Relaxed point defects in CdMgTe2 (I-42d)

Each is one defect in a periodic cell, named by the atoms that it adds and removes. Nearby atoms may have rearranged, and its site needn't be the most stable one. Unless it was free, the lattice is the bulk crystal's, which may come from another functional.

Li in place of one Mg atom (Cd32LiMg31Te64, atomic moments summing to 0.6 μB), relaxed in r2SCAN+rVV10:
128
Lattice="12.9429 12.9429 0 -12.9429 12.9429 0 0 12.9429 12.9772" pbc="T T T"
Cd -0.003 6.47 0.006
Mg -3.243 9.707 0.011
Cd -6.469 12.934 0.002
Cd 6.461 12.935 0.004
Mg -9.709 16.175 0.011
Mg -3.231 16.169 -0.001
Mg 3.231 16.181 0.013
Mg 9.709 16.179 0.01
Cd -6.474 19.405 0.004
Cd -0.002 19.404 0.005
Cd 6.466 19.414 0.011
Mg -3.232 22.648 0.01
Mg 3.232 22.652 0.017
Cd 0 25.881 0.025
Te -1.66 4.862 1.632
Te -4.819 8.09 1.638
Te 1.66 8.091 1.624
Te -8.127 11.333 1.627
Te -1.662 11.323 1.637
Te 4.807 11.322 1.632
Te -11.284 14.569 1.631
Te -4.814 14.562 1.624
Te 1.653 14.557 1.627
Te 8.124 14.557 1.627
Te -8.131 17.798 1.632
Te -1.667 17.796 1.63
Te 4.809 17.799 1.642
Te -4.817 21.031 1.624
Te 1.65 21.023 1.619
Te -1.66 24.259 1.639
Mg -3.244 12.942 3.249
Cd -0.004 9.696 3.254
Mg 3.232 12.941 3.252
Cd -6.479 16.166 3.256
Cd -0.003 16.178 3.252
Cd 6.472 16.177 3.262
Mg -9.713 19.409 3.251
Mg -3.236 19.418 3.254
Mg 3.23 19.425 3.257
Mg 9.7 19.409 3.26
Cd -6.466 22.647 3.258
Cd 6.456 22.648 3.26
Cd 0.041 22.667 3.285
Mg -3.218 25.897 3.272
Mg 3.212 25.859 3.266
Cd -0.03 29.097 3.278
Te -1.618 8.038 4.881
Te -4.859 11.369 4.876
Te 1.615 11.363 4.874
Te -8.101 14.522 4.87
Te -1.623 14.517 4.873
Te 4.854 14.513 4.878
Te -11.321 17.836 4.867
Te -4.859 17.84 4.87
Te 1.614 17.841 4.876
Te 8.09 17.832 4.888
Te -8.093 20.989 4.87
Te -1.624 20.999 4.869
Te 4.85 20.988 4.889
Te -4.85 24.306 4.877
Te 1.591 24.351 4.891
Te -1.594 27.439 4.889
Mg -0.002 12.943 6.495
Cd -3.242 16.177 6.494
Cd 3.234 16.176 6.497
Mg -6.472 19.417 6.494
Mg -0.005 19.427 6.495
Mg 6.471 19.412 6.501
Cd -9.711 22.64 6.498
Cd 9.701 22.643 6.495
Cd -3.203 22.675 6.539
Cd 3.189 22.677 6.461
Mg -6.459 25.884 6.503
Li -0.001 25.884 6.505
Mg 6.452 25.885 6.492
Cd -3.207 29.072 6.472
Cd 3.203 29.091 6.529
Mg -0.001 32.335 6.5
Te -1.578 11.322 8.114
Te -4.901 14.558 8.119
Te 1.574 14.559 8.123
Te -8.051 17.801 8.109
Te -1.579 17.797 8.115
Te 4.894 17.794 8.121
Te -11.373 21.027 8.122
Te -4.9 21.033 8.117
Te 1.573 21.042 8.124
Te 8.047 21.03 8.127
Te -8.05 24.265 8.116
Te -1.53 24.308 8.072
Te 4.871 24.27 8.112
Te -4.884 27.496 8.129
Te 1.536 27.481 8.084
Te -1.582 30.723 8.117
Mg -0.003 16.179 9.742
Cd -3.239 19.416 9.74
Cd 3.228 19.414 9.735
Mg -6.471 22.648 9.742
Mg -0.043 22.671 9.715
Mg 6.457 22.653 9.73
Cd -3.196 25.826 9.708
Cd -9.706 25.88 9.747
Cd 3.195 25.918 9.707
Cd 9.706 25.881 9.74
Mg -6.464 29.11 9.735
Mg 0.022 29.087 9.722
Mg 6.464 29.123 9.735
Cd -3.228 32.338 9.734
Cd 3.232 32.349 9.743
Mg -0.003 35.59 9.743
Te 1.612 24.228 11.348
Te -1.618 14.599 11.365
Te -4.859 17.753 11.364
Te 1.618 17.754 11.364
Te -8.096 21.076 11.364
Te -1.622 21.076 11.367
Te 4.851 21.075 11.361
Te -11.33 24.224 11.366
Te -4.853 24.224 11.362
Te 8.084 24.224 11.361
Te -8.089 27.548 11.363
Te -1.624 27.538 11.355
Te 4.844 27.547 11.359
Te -4.855 30.694 11.362
Te 1.613 30.69 11.361
Te -1.622 34.012 11.36
Mg 3.225 22.654 12.973
Cd -0.006 25.877 12.975
